Relaxed surfaces of BaRhPb (Pnma)

Miller indices refer to the conventional cell with roughly a = 7.9 Å, b = 4.8 Å, c = 8.6 Å. A slab's termination, or an adsorbate's site, needn't be the most stable one. Unless it was free, the lattice is the bulk crystal's, which may come from another functional.

A (101) slab (8 Ba, 8 Pb and 8 Rh atoms), relaxed in r2SCAN+rVV10 with the first 12 atoms held:
24
Lattice="4.788 0 0 0 11.4699 0 0 0 25.6693" pbc="T T F"
Pb 1.197 1.515 10.411
Rh 3.591 7.814 10.479
Pb 1.197 6.391 11.23
Ba 3.591 3.857 11.656
Rh 3.591 0.697 11.796
Ba 1.197 9.959 12.041
Ba 3.591 7.522 13.628
Rh 1.197 5.313 13.873
Ba 1.197 2.154 14.014
Pb 3.591 11.089 14.44
Rh 1.197 9.666 15.19
Pb 3.591 4.496 15.258
Ba 3.591 2.015 7.817
Ba 1.197 8.147 8.14
Rh 1.197 11.195 8.446
Pb 3.591 5.543 8.719
Rh 1.197 4.226 9.428
Pb 3.591 10.417 9.5
Rh 3.591 1.785 16.241
Pb 1.197 7.064 16.169
Pb 1.197 0.468 16.95
Rh 3.591 6.285 17.223
Ba 3.591 9.333 17.529
Ba 1.197 3.995 17.852

A (210) slab (16 Ba, 16 Pb and 16 Rh atoms), relaxed in r2SCAN+rVV10:
48
Lattice="8.303 0 0 0 12.4225 0 0 0 27.0386" pbc="T T F"
Ba 5.648 5.734 8.169
Ba 6.806 11.945 8.169
Rh 7.225 3.342 8.643
Rh 5.23 9.553 8.643
Pb 4.676 2.381 8.864
Pb 7.779 8.592 8.864
Pb 0.748 5.336 9.063
Pb 3.404 11.547 9.063
Ba 1.316 1.888 9.312
Ba 2.836 8.1 9.312
Rh 3.254 4.525 9.997
Rh 0.898 10.736 9.997
Rh 5.122 0.556 10.949
Rh 7.333 6.767 10.949
Ba 6.847 3.339 11.53
Ba 5.607 9.55 11.53
Pb 4.723 6.092 11.767
Pb 7.731 12.304 11.767
Pb 3.488 2.652 12.067
Pb 0.663 8.863 12.067
Ba 1.464 5.447 12.609
Ba 2.687 11.659 12.609
Rh 0.888 1.929 13.071
Rh 3.264 8.141 13.071
Rh 5.039 4.282 13.967
Rh 7.415 10.493 13.967
Ba 5.615 0.764 14.43
Ba 6.839 6.975 14.43
Pb 7.64 3.559 14.971
Pb 4.815 9.77 14.971
Pb 0.572 0.119 15.271
Pb 3.58 6.33 15.271
Ba 2.696 2.872 15.509
Ba 1.456 9.083 15.509
Rh 0.97 5.656 16.09
Rh 3.181 11.867 16.09
Rh 7.405 1.686 17.042
Rh 5.049 7.897 17.042
Ba 5.467 4.323 17.727
Ba 6.987 10.534 17.727
Pb 4.899 0.875 17.975
Pb 7.555 7.086 17.975
Pb 0.524 3.831 18.175
Pb 3.627 10.042 18.175
Rh 3.073 2.87 18.396
Rh 1.078 9.081 18.396
Ba 1.497 0.477 18.87
Ba 2.655 6.688 18.87

A (010) slab (12 Ba, 12 Pb and 12 Rh atoms), relaxed in r2SCAN+rVV10:
36
Lattice="7.9132 0 0 0 8.303 0 0 0 27.77" pbc="T T F"
Ba 3.458 1.195 7.66
Ba 7.415 2.956 7.66
Pb 2.801 4.842 7.809
Pb 6.758 7.612 7.809
Rh 5.478 5.208 8.201
Rh 1.521 7.246 8.201
Rh 6.217 0.984 10.055
Rh 2.26 3.167 10.055
Pb 1.061 0.662 10.255
Pb 5.017 3.49 10.255
Ba 0.243 5.537 10.322
Ba 4.2 6.917 10.322
Ba 3.662 1.425 12.671
Ba 7.619 2.727 12.671
Pb 2.764 4.752 12.673
Rh 5.527 5.107 12.738
Rh 1.57 7.348 12.738
Pb 6.721 7.702 12.673
Rh 6.343 0.955 15.032
Rh 2.387 3.196 15.032
Pb 1.193 0.601 15.097
Pb 5.149 3.55 15.097
Ba 0.294 5.576 15.099
Ba 4.251 6.878 15.099
Ba 3.714 1.386 17.448
Ba 7.67 2.766 17.448
Pb 2.896 4.813 17.515
Pb 6.852 7.641 17.515
Rh 5.653 5.136 17.715
Rh 1.696 7.319 17.715
Rh 6.392 1.057 19.569
Rh 2.435 3.095 19.569
Pb 1.156 0.691 19.961
Pb 5.112 3.461 19.961
Ba 0.499 5.347 20.11
Ba 4.455 7.108 20.11
